Relaxed structures from a DFT study of these cases:
- the reaction hexyne → C6H10* (in which the surface's Si-N bond parts; hexyne = 3-hexyne) on amorphous Si3N4 with 4.3 NH2 and 4.3 NH per nm²
- the reaction N-H* + hexyne → N-(hexyne·H)* (hexyne = 3-hexyne) on amorphous Si3N4 with 4.3 NH2 and 4.3 NH per nm²
- 3-hexyne adsorbed on amorphous Si3N4 with 4.3 NH2 and 4.3 NH per nm²

They can include metastable forms and reference structures, such as a clean host or a free molecule. Learned potentials proposed many of the starting structures, and made any amorphous part.

A slab (C6H38N46Si31), relaxed in r2SCAN+rVV10 with the first 39 atoms held:
121
Lattice="10.7284 0 0 0.5929 10.8538 0 0 0 32.5" pbc="T T F"
H 2.188 4.547 6
H 5.754 2.33 6.18
H 10.494 4.26 6.169
H 3.997 7.335 6.398
H 6.981 8.052 6.418
H 3.483 2.948 6.589
H 6.258 10.457 6.727
H 5.228 4.858 6.786
Si 1.007 4.578 6.898
H 1.956 8.568 7.009
H 10.335 1.802 7.178
N 3.734 6.919 7.282
Si 5.192 1.868 7.478
N 3.711 2.662 7.536
N 8.811 6.255 7.483
H 2.967 10.382 7.474
N 5.474 0.144 7.553
H 8.732 0.884 7.606
H 11.187 8.916 7.608
N 0.959 6.191 7.706
Si 7.428 7.49 7.714
N 8.138 0.096 7.828
Si 4.791 5.75 7.882
Si 2.231 7.385 7.867
N 10.335 8.554 8.019
N 1.193 3.546 8.276
Si 10.277 6.88 8.401
N 3.258 10.443 8.433
Si 10.619 2.415 8.501
N 6.178 6.616 8.522
Si 6.696 0.455 8.708
N 6.376 2.136 8.84
Si 2.89 3.427 8.774
Si 9.291 9.658 8.783
Si 8.696 4.95 8.914
N 7.897 8.588 8.904
N 9.094 3.269 8.985
N 3.942 4.813 9.137
N 2.371 7.853 9.543
Si 2.256 0.795 9.613
N 0.534 1.135 9.562
Si 3.487 9.259 9.628
Si 7.497 3.031 9.836
N 9.805 5.958 9.788
N 7.272 4.74 9.885
N 3.072 2.26 9.996
N 4.981 8.63 10.011
Si 6.643 8.913 10.043
Si 6.429 6.201 10.217
N 7.098 10.53 10.345
N 9.639 10.513 10.322
Si 3.917 5.102 10.822
N 3.417 10.558 10.805
Si 10.518 0.266 10.898
Si 1.959 7.069 11.103
N 7.053 7.585 11.093
N 5.016 6.284 11.245
N 2.289 5.349 11.267
N 7.789 2.468 11.457
Si 10.03 5.741 11.451
Si 8.415 10.338 11.519
Si 3.649 2.452 11.62
N 4.626 3.795 11.596
Si 4.706 7.939 11.623
N 0.957 9.681 11.616
N 10.528 4.114 11.843
N 11.102 7.055 11.765
N 3.035 7.992 12.145
N 4.737 1.273 12.237
Si 4.378 10.709 12.246
N 10.477 1.352 12.272
Si 9.43 2.774 12.279
Si 1.469 4.265 12.4
Si 10.627 8.576 12.427
N 8.946 8.867 12.398
Si 6.448 1.784 12.536
H 5.081 4.022 12.475
N 8.703 6.004 12.5
N 2.22 2.694 12.581
Si 7.91 7.5 12.56
N 5.274 9.285 12.582
Si 2.145 9.364 12.832
N 7.379 0.401 12.898
Si 1.268 1.396 13.221
H 8.626 5.34 13.262
N 2.946 10.829 13.312
H 5.658 9.112 13.5
H 7.824 10.712 13.739
N 6.183 2.886 13.819
N 9.004 3.174 13.921
N 0.865 8.808 13.879
N 1.624 4.978 13.959
N 7.036 7.551 14.042
H 1.317 5.933 14.072
H 6.928 3.45 14.198
H 8.57 2.401 14.417
H 5.384 2.777 14.42
H 9.85 3.403 14.434
H 6.684 6.697 14.447
H 0.98 8.115 14.604
N 0.793 1.82 14.835
H 1.363 4.408 14.752
H 7.266 8.23 14.755
H 4.416 0.262 15.021
H 10.739 1.277 15.182
H 9.784 10.147 15.168
H 1.553 1.72 15.498
H 4.651 8.654 15.488
C 6.708 10.435 16.042
C 5.274 10.679 15.99
H 9.364 7.87 16.057
H 3.366 9.677 16.13
C 7.901 10.249 16.093
C 4.423 9.426 16.225
C 9.339 10.037 16.164
H 4.43 0.585 16.74
C 9.717 8.661 16.721
H 10.802 8.58 16.806
H 9.777 10.82 16.796
H 4.607 9.013 17.218
H 9.277 8.504 17.706

A slab (C6H38N46Si31), relaxed in r2SCAN+rVV10 with the first 39 atoms held:
121
Lattice="10.7284 0 0 0.5929 10.8538 0 0 0 32.5" pbc="T T F"
H 2.188 4.547 6
H 5.754 2.33 6.18
H 10.494 4.26 6.169
H 3.997 7.335 6.398
H 6.981 8.052 6.418
H 3.483 2.948 6.589
H 6.258 10.457 6.727
H 5.228 4.858 6.786
Si 1.007 4.578 6.898
H 1.956 8.568 7.009
H 10.335 1.802 7.178
N 3.734 6.919 7.282
Si 5.192 1.868 7.478
N 3.711 2.662 7.536
N 8.811 6.255 7.483
H 2.967 10.382 7.474
N 5.474 0.144 7.553
H 8.732 0.884 7.606
H 11.187 8.916 7.608
N 0.959 6.191 7.706
Si 7.428 7.49 7.714
N 8.138 0.096 7.828
Si 4.791 5.75 7.882
Si 2.231 7.385 7.867
N 10.335 8.554 8.019
N 1.193 3.546 8.276
Si 10.277 6.88 8.401
N 3.258 10.443 8.433
Si 10.619 2.415 8.501
N 6.178 6.616 8.522
Si 6.696 0.455 8.708
N 6.376 2.136 8.84
Si 2.89 3.427 8.774
Si 9.291 9.658 8.783
Si 8.696 4.95 8.914
N 7.897 8.588 8.904
N 9.094 3.269 8.985
N 3.942 4.813 9.137
N 2.371 7.853 9.543
Si 2.228 0.801 9.607
N 0.516 1.12 9.595
Si 3.453 9.269 9.643
Si 7.498 3.031 9.838
N 9.794 5.99 9.791
N 7.271 4.745 9.886
N 3.064 2.261 9.995
N 4.97 8.681 9.96
Si 6.618 8.94 9.985
Si 6.385 6.186 10.203
N 9.732 10.431 10.343
N 7.133 10.537 10.322
Si 3.896 5.09 10.823
N 3.318 10.561 10.821
Si 10.569 0.21 11.022
Si 1.993 7.109 11.14
N 6.874 7.635 11.119
N 4.977 6.277 11.209
N 2.291 5.37 11.305
Si 10.04 5.77 11.446
N 7.802 2.458 11.453
Si 8.439 10.284 11.47
Si 3.647 2.456 11.615
N 4.636 3.794 11.593
Si 4.81 7.96 11.589
N 10.516 4.138 11.788
N 0.404 7.069 11.819
N 3.11 8.056 12.091
N 0.867 9.676 12.091
N 4.747 1.258 12.178
N 8.845 8.787 12.239
Si 4.334 10.725 12.248
N 10.51 1.395 12.29
Si 9.457 2.788 12.261
Si 1.429 4.266 12.392
Si 6.455 1.745 12.509
H 5.083 4.022 12.476
N 8.677 6.009 12.46
Si 7.82 7.462 12.532
N 2.229 2.732 12.59
Si 10.478 8.478 12.573
N 5.238 9.308 12.658
N 7.313 0.296 12.843
H 6.199 9.604 12.807
H 8.499 5.275 13.135
Si 2.265 9.307 13.056
N 2.392 0.035 13.336
Si 1.301 1.415 13.285
N 6.24 2.819 13.82
H 8.17 10.828 13.761
N 9.087 3.236 13.909
N 1.278 4.858 14.019
H 0.976 5.824 14.105
N 7.028 7.445 14.055
H 7.05 3.298 14.193
H 6.224 8.031 14.233
H 9.852 3.798 14.279
N 10.401 8.257 14.297
H 8.95 2.452 14.537
H 5.524 2.62 14.501
H 6.899 6.544 14.491
H 2.118 4.747 14.574
H 3.967 6.633 14.563
H 9.483 8.225 14.719
C 1.977 8.564 14.724
N 0.852 1.627 14.928
H 0.6 2.552 15.243
C 0.75 8.2 15.161
H 4.002 9.088 15.171
H 1.512 1.211 15.569
C 3.792 6.99 15.582
C 3.232 8.415 15.561
H 3.087 6.305 16.06
H 4.734 6.94 16.138
H 10.89 6.628 16.464
C 0.437 7.688 16.542
H 3.052 8.749 16.589
H 9.075 8.329 16.719
H 1.333 7.734 17.16
C 10.032 8.452 17.232
H 10.258 9.519 17.273
H 9.897 8.091 18.252

A slab (C6H38N46Si31), relaxed in r2SCAN+rVV10 with the first 39 atoms held:
121
Lattice="10.7284 0 0 0.5929 10.8538 0 0 0 32.5" pbc="T T F"
H 2.188 4.547 6
H 5.754 2.33 6.18
H 10.494 4.26 6.169
H 3.997 7.335 6.398
H 6.981 8.052 6.418
H 3.483 2.948 6.589
H 6.258 10.457 6.727
H 5.228 4.858 6.786
Si 1.007 4.578 6.898
H 1.956 8.568 7.009
H 10.335 1.802 7.178
N 3.734 6.919 7.282
Si 5.192 1.868 7.478
N 3.711 2.662 7.536
N 8.811 6.255 7.483
H 2.967 10.382 7.474
N 5.474 0.144 7.553
H 8.732 0.884 7.606
H 11.187 8.916 7.608
N 0.959 6.191 7.706
Si 7.428 7.49 7.714
N 8.138 0.096 7.828
Si 4.791 5.75 7.882
Si 2.231 7.385 7.867
N 10.335 8.554 8.019
N 1.193 3.546 8.276
Si 10.277 6.88 8.401
N 3.258 10.443 8.433
Si 10.619 2.415 8.501
N 6.178 6.616 8.522
Si 6.696 0.455 8.708
N 6.376 2.136 8.84
Si 2.89 3.427 8.774
Si 9.291 9.658 8.783
Si 8.696 4.95 8.914
N 7.897 8.588 8.904
N 9.094 3.269 8.985
N 3.942 4.813 9.137
N 2.371 7.853 9.543
Si 2.261 0.795 9.615
N 0.538 1.137 9.561
Si 3.484 9.261 9.628
Si 7.496 3.029 9.838
N 9.804 5.958 9.789
N 7.274 4.74 9.892
N 3.076 2.262 9.998
N 4.978 8.625 9.996
Si 6.637 8.916 10.037
Si 6.424 6.2 10.216
N 7.098 10.53 10.342
N 9.641 10.521 10.316
Si 3.914 5.102 10.821
N 3.426 10.56 10.806
Si 10.525 0.263 10.895
Si 1.959 7.073 11.101
N 7.037 7.589 11.095
N 5.012 6.285 11.248
N 2.288 5.35 11.264
N 7.788 2.462 11.46
Si 10.038 5.744 11.454
Si 8.419 10.338 11.509
Si 3.65 2.451 11.622
N 4.629 3.796 11.598
Si 4.699 7.946 11.612
N 0.966 9.676 11.6
N 10.529 4.114 11.841
N 11.106 7.058 11.761
N 3.034 7.995 12.14
N 4.739 1.273 12.24
N 10.48 1.35 12.268
Si 9.434 2.77 12.274
Si 4.378 10.708 12.259
Si 1.47 4.268 12.399
Si 10.631 8.579 12.423
N 8.952 8.864 12.378
Si 6.445 1.778 12.541
H 5.071 4.037 12.478
N 8.729 6.028 12.52
Si 7.908 7.508 12.547
N 2.221 2.697 12.583
N 5.263 9.281 12.583
Si 2.144 9.369 12.835
N 7.379 0.392 12.898
Si 1.27 1.397 13.221
H 8.567 5.316 13.223
N 2.944 10.834 13.313
H 5.769 9.122 13.448
H 7.788 10.654 13.696
N 6.193 2.845 13.855
N 9.003 3.176 13.913
N 0.857 8.833 13.867
N 1.632 4.991 13.952
N 6.996 7.625 14.019
H 1.364 5.958 14.067
H 6.889 3.49 14.194
H 6.27 6.932 14.161
H 8.522 2.42 14.391
H 5.336 2.82 14.381
H 9.861 3.337 14.435
H 0.901 8.228 14.673
N 0.783 1.827 14.833
H 1.392 4.433 14.759
H 7.585 7.655 14.846
H 9.593 10.198 15.051
H 10.753 1.248 15.178
H 9.886 5.467 15.373
H 1.55 1.738 15.49
H 7.147 9.989 15.776
H 7.46 5.413 15.964
C 9.301 9.94 16.076
H 7.263 0.702 16.197
C 9.402 8.496 16.219
C 9.552 5.841 16.348
C 9.479 7.293 16.292
C 7.903 10.482 16.392
C 8.219 5.181 16.713
H 10.038 10.417 16.732
H 8.332 4.097 16.753
H 10.319 5.545 17.072
H 7.642 10.306 17.436
H 7.861 5.534 17.681

A slab (C6H38N46Si31), relaxed in r2SCAN+rVV10 with the first 39 atoms held:
121
Lattice="10.7284 0 0 0.5929 10.8538 0 0 0 32.5" pbc="T T F"
H 2.188 4.547 6
H 5.754 2.33 6.18
H 10.494 4.26 6.169
H 3.997 7.335 6.398
H 6.981 8.052 6.418
H 3.483 2.948 6.589
H 6.258 10.457 6.727
H 5.228 4.858 6.786
Si 1.007 4.578 6.898
H 1.956 8.568 7.009
H 10.335 1.802 7.178
N 3.734 6.919 7.282
Si 5.192 1.868 7.478
N 3.711 2.662 7.536
N 8.811 6.255 7.483
H 2.967 10.382 7.474
N 5.474 0.144 7.553
H 8.732 0.884 7.606
H 11.187 8.916 7.608
N 0.959 6.191 7.706
Si 7.428 7.49 7.714
N 8.138 0.096 7.828
Si 4.791 5.75 7.882
Si 2.231 7.385 7.867
N 10.335 8.554 8.019
N 1.193 3.546 8.276
Si 10.277 6.88 8.401
N 3.258 10.443 8.433
Si 10.619 2.415 8.501
N 6.178 6.616 8.522
Si 6.696 0.455 8.708
N 6.376 2.136 8.84
Si 2.89 3.427 8.774
Si 9.291 9.658 8.783
Si 8.696 4.95 8.914
N 7.897 8.588 8.904
N 9.094 3.269 8.985
N 3.942 4.813 9.137
N 2.371 7.853 9.543
Si 2.238 0.799 9.612
N 0.523 1.114 9.591
Si 3.465 9.267 9.632
Si 7.502 3.027 9.833
N 9.798 5.987 9.792
N 7.272 4.738 9.886
N 3.066 2.263 9.999
N 4.976 8.664 9.962
Si 6.63 8.932 10.011
Si 6.396 6.181 10.2
N 7.13 10.538 10.323
N 9.721 10.439 10.351
Si 3.893 5.1 10.822
N 3.359 10.556 10.815
Si 10.564 0.22 11.014
Si 1.967 7.102 11.129
N 6.937 7.597 11.088
N 4.986 6.282 11.218
N 2.281 5.369 11.297
N 7.815 2.456 11.446
Si 10.034 5.769 11.45
Si 8.428 10.323 11.49
Si 3.655 2.466 11.62
N 4.632 3.808 11.59
Si 4.752 7.955 11.571
N 10.515 4.139 11.792
N 0.387 7.079 11.822
N 3.08 8.031 12.088
N 0.881 9.687 12.064
N 4.767 1.282 12.19
Si 4.385 10.732 12.232
N 10.531 1.403 12.281
Si 9.463 2.783 12.265
N 8.841 8.828 12.29
Si 1.427 4.265 12.392
Si 6.476 1.775 12.52
H 5.102 4.026 12.464
N 8.69 6.027 12.478
Si 7.829 7.481 12.518
N 2.238 2.739 12.598
Si 10.484 8.502 12.569
N 5.278 9.305 12.556
N 7.411 0.39 12.88
Si 2.278 9.323 13.027
H 8.502 5.309 13.166
N 2.428 0.037 13.319
Si 1.317 1.409 13.275
H 5.835 9.206 13.395
H 7.854 10.667 13.695
N 6.228 2.887 13.799
N 9.088 3.216 13.913
N 1.275 4.859 14.019
N 6.937 7.545 14.014
H 0.986 5.828 14.111
H 6.078 7.008 14.061
H 7.04 3.345 14.195
H 9.848 3.773 14.297
N 10.433 8.302 14.305
H 8.923 2.424 14.523
H 5.492 2.702 14.463
H 2.1 4.719 14.588
H 3.79 6.415 14.597
C 2.015 8.57 14.701
H 9.573 8.605 14.741
H 7.499 7.269 14.811
N 0.864 1.574 14.922
H 4.123 8.864 14.908
C 0.793 8.248 15.175
H 0.511 2.459 15.254
C 3.319 8.35 15.443
H 1.554 1.208 15.561
C 3.71 6.88 15.584
H 2.96 6.321 16.15
H 4.667 6.771 16.105
H 3.295 8.823 16.428
H 0.406 6.646 16.521
C 11.136 7.744 16.549
H 10.083 8.015 16.693
H 1.326 9.321 17.72
H 2.173 7.776 17.842
C 1.191 8.238 17.759
H 0.643 8.001 18.673

A slab (C6H38N46Si31), relaxed in r2SCAN+rVV10 with the first 39 atoms held:
121
Lattice="10.7284 0 0 0.5929 10.8538 0 0 0 32.5" pbc="T T F"
H 2.188 4.547 6
H 5.754 2.33 6.18
H 10.494 4.26 6.169
H 3.997 7.335 6.398
H 6.981 8.052 6.418
H 3.483 2.948 6.589
H 6.258 10.457 6.727
H 5.228 4.858 6.786
Si 1.007 4.578 6.898
H 1.956 8.568 7.009
H 10.335 1.802 7.178
N 3.734 6.919 7.282
Si 5.192 1.868 7.478
N 3.711 2.662 7.536
N 8.811 6.255 7.483
H 2.967 10.382 7.474
N 5.474 0.144 7.553
H 8.732 0.884 7.606
H 11.187 8.916 7.608
N 0.959 6.191 7.706
Si 7.428 7.49 7.714
N 8.138 0.096 7.828
Si 4.791 5.75 7.882
Si 2.231 7.385 7.867
N 10.335 8.554 8.019
N 1.193 3.546 8.276
Si 10.277 6.88 8.401
N 3.258 10.443 8.433
Si 10.619 2.415 8.501
N 6.178 6.616 8.522
Si 6.696 0.455 8.708
N 6.376 2.136 8.84
Si 2.89 3.427 8.774
Si 9.291 9.658 8.783
Si 8.696 4.95 8.914
N 7.897 8.588 8.904
N 9.094 3.269 8.985
N 3.942 4.813 9.137
N 2.371 7.853 9.543
Si 2.26 0.795 9.616
N 0.537 1.136 9.563
Si 3.485 9.261 9.628
Si 7.497 3.029 9.836
N 9.802 5.96 9.787
N 7.274 4.74 9.891
N 3.078 2.259 9.995
N 4.979 8.626 10.001
Si 6.639 8.915 10.04
Si 6.424 6.199 10.215
N 7.101 10.529 10.345
N 9.644 10.516 10.318
Si 3.919 5.098 10.824
N 3.421 10.557 10.808
Si 10.524 0.266 10.9
Si 1.96 7.07 11.1
N 7.042 7.587 11.095
N 5.013 6.285 11.249
N 2.292 5.349 11.264
Si 10.036 5.74 11.448
N 7.789 2.458 11.454
Si 8.421 10.336 11.512
Si 3.655 2.45 11.62
N 4.634 3.794 11.596
Si 4.696 7.944 11.615
N 0.96 9.678 11.613
N 10.526 4.108 11.822
N 11.106 7.054 11.76
N 3.03 7.993 12.143
N 4.741 1.267 12.236
N 10.483 1.351 12.275
Si 9.434 2.769 12.274
Si 4.376 10.706 12.26
Si 1.462 4.262 12.384
Si 10.633 8.574 12.426
N 8.954 8.862 12.384
Si 6.45 1.779 12.538
H 5.085 4.008 12.481
N 8.727 6.018 12.514
Si 7.917 7.503 12.542
N 2.225 2.702 12.573
N 5.26 9.276 12.587
Si 2.141 9.368 12.837
N 7.383 0.39 12.897
Si 1.274 1.411 13.23
H 8.585 5.316 13.232
N 2.94 10.832 13.317
H 5.753 9.112 13.457
H 7.87 10.68 13.727
N 6.188 2.885 13.814
N 9.007 3.189 13.91
N 1.579 4.995 13.943
N 0.859 8.812 13.879
H 1.224 5.938 14.022
N 7.022 7.613 14.032
H 6.944 3.443 14.18
H 6.407 6.834 14.24
H 8.567 2.417 14.402
H 9.868 3.377 14.418
H 5.448 2.7 14.478
H 0.969 8.139 14.624
H 1.264 4.425 14.718
N 0.816 1.901 14.824
H 7.603 7.786 14.842
H 5.306 0.08 14.975
H 3.797 4.812 15.079
H 0.147 1.294 15.281
H 1.617 2.029 15.436
H 2.969 0.087 15.852
H 5.591 9.551 16.032
C 5.684 10.638 16.003
C 4.091 4.539 16.099
H 5.146 4.811 16.221
C 3.959 3.098 16.255
C 3.86 1.9 16.378
C 3.795 0.45 16.474
H 5.937 0.084 16.624
H 3.363 6.403 16.925
H 2.181 5.09 16.965
C 3.237 5.332 17.092
H 3.578 0.159 17.507
H 3.515 5.104 18.121

A slab (C6H38N46Si31), relaxed in r2SCAN+rVV10 with the first 39 atoms held:
121
Lattice="10.7284 0 0 0.5929 10.8538 0 0 0 32.5" pbc="T T F"
H 2.188 4.547 6
H 5.754 2.33 6.18
H 10.494 4.26 6.169
H 3.997 7.335 6.398
H 6.981 8.052 6.418
H 3.483 2.948 6.589
H 6.258 10.457 6.727
H 5.228 4.858 6.786
Si 1.007 4.578 6.898
H 1.956 8.568 7.009
H 10.335 1.802 7.178
N 3.734 6.919 7.282
Si 5.192 1.868 7.478
N 3.711 2.662 7.536
N 8.811 6.255 7.483
H 2.967 10.382 7.474
N 5.474 0.144 7.553
H 8.732 0.884 7.606
H 11.187 8.916 7.608
N 0.959 6.191 7.706
Si 7.428 7.49 7.714
N 8.138 0.096 7.828
Si 4.791 5.75 7.882
Si 2.231 7.385 7.867
N 10.335 8.554 8.019
N 1.193 3.546 8.276
Si 10.277 6.88 8.401
N 3.258 10.443 8.433
Si 10.619 2.415 8.501
N 6.178 6.616 8.522
Si 6.696 0.455 8.708
N 6.376 2.136 8.84
Si 2.89 3.427 8.774
Si 9.291 9.658 8.783
Si 8.696 4.95 8.914
N 7.897 8.588 8.904
N 9.094 3.269 8.985
N 3.942 4.813 9.137
N 2.371 7.853 9.543
Si 2.228 0.796 9.612
N 0.512 1.113 9.601
Si 3.462 9.265 9.633
Si 7.501 3.028 9.832
N 9.809 5.985 9.803
N 7.272 4.738 9.882
N 3.059 2.26 9.995
N 4.98 8.674 9.951
Si 6.633 8.933 10.003
Si 6.396 6.178 10.194
N 7.121 10.538 10.322
N 9.704 10.429 10.361
Si 3.878 5.116 10.816
N 3.352 10.555 10.818
Si 10.543 0.215 11.02
Si 1.944 7.113 11.132
N 6.937 7.595 11.074
N 4.988 6.282 11.213
N 2.26 5.384 11.272
N 7.807 2.469 11.449
Si 10.048 5.782 11.475
Si 8.41 10.309 11.501
Si 3.647 2.47 11.611
N 4.611 3.82 11.586
Si 4.771 7.959 11.552
N 10.53 4.145 11.84
N 11.107 7.101 11.884
N 3.099 8.038 12.041
N 0.869 9.69 12.068
N 4.76 1.289 12.178
Si 4.389 10.739 12.23
N 10.503 1.396 12.298
Si 9.45 2.801 12.273
N 8.812 8.823 12.329
Si 1.462 4.293 12.416
Si 6.464 1.786 12.513
H 5.061 4.046 12.466
N 8.696 6.026 12.49
Si 7.807 7.461 12.517
N 2.237 2.733 12.594
N 5.283 9.313 12.551
Si 10.466 8.53 12.692
N 7.396 0.402 12.878
Si 2.306 9.324 12.942
Si 1.304 1.423 13.245
H 8.517 5.299 13.173
N 2.415 0.036 13.317
H 5.674 9.132 13.468
H 7.773 10.666 13.67
N 6.187 2.867 13.811
H 6.063 6.659 13.841
N 9.004 3.226 13.906
N 6.779 7.375 13.928
N 1.58 4.992 13.986
H 6.91 3.457 14.191
H 1.109 5.872 14.157
H 8.592 2.463 14.432
H 5.363 2.774 14.381
H 9.831 3.526 14.413
N 2.058 8.406 14.399
H 2.789 7.744 14.62
C 10.466 8.562 14.581
H 1.443 4.348 14.754
H 7.276 7.199 14.793
H 8.36 8.931 14.785
N 0.827 1.816 14.863
H 8.909 0.237 15.103
H 10.701 1.37 15.171
C 0.934 8.396 15.199
C 9.258 8.971 15.398
H 1.549 1.614 15.544
C 9.376 10.4 15.941
H 9.085 8.279 16.232
H 2.647 6.609 16.473
H 8.483 10.699 16.498
H 10.241 10.503 16.6
H 0.997 6.054 16.74
C 1.171 8.217 16.674
C 1.721 6.826 17.009
H 1.884 8.979 17.008
H 10.974 8.373 17.227
H 1.929 6.741 18.076

A slab (H28N46Si31), relaxed in r2SCAN+rVV10 with the first 39 atoms held:
105
Lattice="10.7284 0 0 0.5929 10.8538 0 0 0 32.5" pbc="T T F"
H 2.188 4.547 6
H 5.754 2.33 6.18
H 10.494 4.26 6.169
H 3.997 7.335 6.398
H 6.981 8.052 6.418
H 3.483 2.948 6.589
H 6.258 10.457 6.727
H 5.228 4.858 6.786
Si 1.007 4.578 6.898
H 1.956 8.568 7.009
H 10.335 1.802 7.178
N 3.734 6.919 7.282
Si 5.192 1.868 7.478
N 3.711 2.662 7.536
N 8.811 6.255 7.483
H 2.967 10.382 7.474
N 5.474 0.144 7.553
H 8.732 0.884 7.606
H 11.187 8.916 7.608
N 0.959 6.191 7.706
Si 7.428 7.49 7.714
N 8.138 0.096 7.828
Si 4.791 5.75 7.882
Si 2.231 7.385 7.867
N 10.335 8.554 8.019
N 1.193 3.546 8.276
Si 10.277 6.88 8.401
N 3.258 10.443 8.433
Si 10.619 2.415 8.501
N 6.178 6.616 8.522
Si 6.696 0.455 8.708
N 6.376 2.136 8.84
Si 2.89 3.427 8.774
Si 9.291 9.658 8.783
Si 8.696 4.95 8.914
N 7.897 8.588 8.904
N 9.094 3.269 8.985
N 3.942 4.813 9.137
N 2.371 7.853 9.543
Si 2.261 0.795 9.615
N 0.538 1.136 9.561
Si 3.485 9.261 9.629
Si 7.496 3.029 9.837
N 9.803 5.96 9.787
N 7.274 4.74 9.892
N 3.076 2.261 9.997
N 4.979 8.626 9.999
Si 6.638 8.916 10.039
Si 6.423 6.199 10.215
N 7.101 10.53 10.344
N 9.643 10.518 10.316
Si 3.917 5.099 10.823
N 3.425 10.559 10.807
Si 10.524 0.267 10.897
Si 1.962 7.07 11.1
N 7.038 7.588 11.096
N 5.012 6.284 11.248
N 2.291 5.347 11.266
Si 10.041 5.742 11.45
N 7.788 2.459 11.457
Si 8.422 10.337 11.511
Si 3.652 2.448 11.621
N 4.631 3.793 11.596
Si 4.698 7.945 11.614
N 0.963 9.682 11.612
N 10.53 4.112 11.83
N 11.109 7.056 11.759
N 3.033 7.995 12.141
N 4.741 1.269 12.238
N 10.48 1.354 12.269
Si 9.435 2.773 12.273
Si 4.378 10.706 12.261
Si 1.469 4.262 12.396
Si 10.635 8.576 12.423
N 8.956 8.862 12.377
Si 6.448 1.775 12.54
H 5.079 4.023 12.477
N 8.734 6.026 12.518
Si 7.918 7.506 12.541
N 2.223 2.694 12.581
N 5.263 9.277 12.585
Si 2.144 9.367 12.839
N 7.383 0.39 12.898
Si 1.27 1.398 13.224
H 8.574 5.316 13.224
N 2.944 10.831 13.315
H 5.767 9.122 13.451
H 7.846 10.67 13.719
N 6.191 2.864 13.833
N 9.004 3.197 13.907
N 0.858 8.814 13.877
N 1.61 4.981 13.954
N 7.021 7.627 14.028
H 1.28 5.929 14.061
H 6.916 3.463 14.194
H 6.343 6.895 14.206
H 8.57 2.433 14.413
H 5.374 2.78 14.414
H 9.851 3.431 14.418
H 0.966 8.147 14.627
H 1.353 4.407 14.745
N 0.784 1.828 14.832
H 7.608 7.719 14.848
H 10.74 1.268 15.174
H 1.545 1.731 15.495

A slab (C6H38N46Si31), relaxed in r2SCAN+rVV10 with the first 39 atoms held:
121
Lattice="10.7284 0 0 0.5929 10.8538 0 0 0 32.5" pbc="T T F"
H 2.188 4.547 6
H 5.754 2.33 6.18
H 10.494 4.26 6.169
H 3.997 7.335 6.398
H 6.981 8.052 6.418
H 3.483 2.948 6.589
H 6.258 10.457 6.727
H 5.228 4.858 6.786
Si 1.007 4.578 6.898
H 1.956 8.568 7.009
H 10.335 1.802 7.178
N 3.734 6.919 7.282
Si 5.192 1.868 7.478
N 3.711 2.662 7.536
N 8.811 6.255 7.483
H 2.967 10.382 7.474
N 5.474 0.144 7.553
H 8.732 0.884 7.606
H 11.187 8.916 7.608
N 0.959 6.191 7.706
Si 7.428 7.49 7.714
N 8.138 0.096 7.828
Si 4.791 5.75 7.882
Si 2.231 7.385 7.867
N 10.335 8.554 8.019
N 1.193 3.546 8.276
Si 10.277 6.88 8.401
N 3.258 10.443 8.433
Si 10.619 2.415 8.501
N 6.178 6.616 8.522
Si 6.696 0.455 8.708
N 6.376 2.136 8.84
Si 2.89 3.427 8.774
Si 9.291 9.658 8.783
Si 8.696 4.95 8.914
N 7.897 8.588 8.904
N 9.094 3.269 8.985
N 3.942 4.813 9.137
N 2.371 7.853 9.543
Si 2.262 0.795 9.616
N 0.539 1.134 9.558
Si 3.488 9.26 9.626
Si 7.497 3.029 9.838
N 9.797 5.968 9.784
N 7.274 4.739 9.891
N 3.067 2.267 10.007
N 4.981 8.622 9.998
Si 6.64 8.915 10.041
Si 6.425 6.199 10.215
N 7.101 10.531 10.345
N 9.644 10.519 10.317
Si 3.916 5.096 10.824
N 3.436 10.559 10.801
Si 10.525 0.267 10.896
Si 1.963 7.066 11.103
N 7.041 7.586 11.096
N 5.013 6.282 11.247
N 2.291 5.34 11.272
Si 10.033 5.75 11.442
N 7.789 2.464 11.461
Si 8.423 10.339 11.513
Si 3.645 2.45 11.634
N 4.622 3.794 11.608
Si 4.701 7.942 11.612
N 0.968 9.683 11.611
N 10.521 4.117 11.798
N 11.108 7.056 11.761
N 3.036 7.989 12.145
N 4.743 1.274 12.246
N 10.482 1.363 12.261
Si 9.439 2.78 12.273
Si 4.389 10.703 12.253
Si 1.435 4.253 12.39
Si 10.637 8.58 12.426
N 8.957 8.865 12.378
Si 6.454 1.78 12.542
H 5.093 4.014 12.481
N 8.725 6.023 12.509
Si 7.919 7.508 12.543
N 2.216 2.7 12.613
N 5.276 9.275 12.576
Si 2.149 9.367 12.842
N 7.388 0.394 12.902
Si 1.268 1.372 13.235
H 8.597 5.329 13.237
N 2.962 10.827 13.301
H 5.745 9.11 13.46
H 7.845 10.671 13.72
N 6.206 2.891 13.825
N 9.057 3.239 13.907
N 0.86 8.821 13.874
N 1.359 4.916 13.986
H 1.18 5.911 14.036
N 7.034 7.628 14.036
H 6.971 3.444 14.183
H 6.41 6.859 14.255
H 9.89 3.599 14.37
H 8.669 2.504 14.486
H 5.472 2.714 14.492
H 2.138 4.683 14.585
H 0.948 8.199 14.663
H 7.619 7.801 14.844
N 0.705 1.572 14.86
H 10.48 1.245 14.957
H 3.151 2.101 14.991
C 1.471 1.263 15.997
C 2.846 1.88 16.018
H 3.572 1.164 16.409
H 2.075 3.84 16.542
H 3.834 3.693 16.731
C 2.881 3.169 16.845
H 10.685 0.151 16.899
C 0.969 0.54 17.01
H 2.74 2.954 17.906
C 1.643 0.24 18.31
H 2.689 0.556 18.282
H 2.253 10.009 18.473
H 0.958 1.983 19.413
C 0.946 0.895 19.506
H 10.629 0.584 19.562
H 1.426 0.624 20.448
